Relaxed crystal structures

NaAu3Ge (Pa-3), relaxed in r2SCAN:
{"group": "Pa-3", "cell": {"a": 9.09}, "sites": [["Na", "8c", 0.0988, 0.0988, 0.0988], ["Au", "24d", 0.092, 0.7319, 0.1358], ["Ge", "8c", 0.3847, 0.3847, 0.3847]]}

La3InGe (Fmm2), relaxed in r2SCAN:
{"group": "Fmm2", "cell": {"a": 17.48, "b": 17.538, "c": 16.284}, "sites": [["La", "4a", 0, 0, 0], ["La", "4a", 0, 0, 0.209], ["La", "4a", 0, 0, 0.4931], ["La", "4a", 0, 0, 0.7043], ["La", "8c", 0, 0.1652, 0.8506], ["La", "8d", 0.1672, 0, 0.3491], ["La", "16e", 0.115, 0.1847, 0.2089], ["La", "16e", 0.1166, 0.186, 0.4822], ["La", "16e", 0.1806, 0.1184, 0.9843], ["La", "16e", 0.1851, 0.1176, 0.7143], ["In", "8b", 0.25, 0.25, 0.3477], ["In", "8c", 0, 0.1746, 0.6444], ["In", "8d", 0.1741, 0, 0.1452], ["In", "8d", 0.177, 0, 0.5508], ["Ge", "8b", 0.25, 0.25, 0.0977], ["Ge", "8c", 0, 0.1203, 0.348], ["Ge", "8c", 0, 0.1788, 0.0463], ["Ge", "8d", 0.1182, 0, 0.8502]]}

CaPt3Ge (P4/nmm), relaxed in r2SCAN:
{"group": "P4/nmm", "origin": 2, "cell": {"a": 5.716, "c": 5.639}, "sites": [["Ca", "2a", 0.75, 0.25, 0], ["Pt", "2c", 0.25, 0.25, 0.1648], ["Pt", "4e", 0, 0, 0.5], ["Ge", "2c", 0.25, 0.25, 0.7541]]}

KAu3Ge (P4/nmm), relaxed in r2SCAN:
{"group": "P4/nmm", "origin": 2, "cell": {"a": 6.561, "c": 5.285}, "sites": [["K", "2a", 0.75, 0.25, 0], ["Au", "2c", 0.25, 0.25, 0.171], ["Au", "4e", 0, 0, 0.5], ["Ge", "2c", 0.25, 0.25, 0.7064]]}
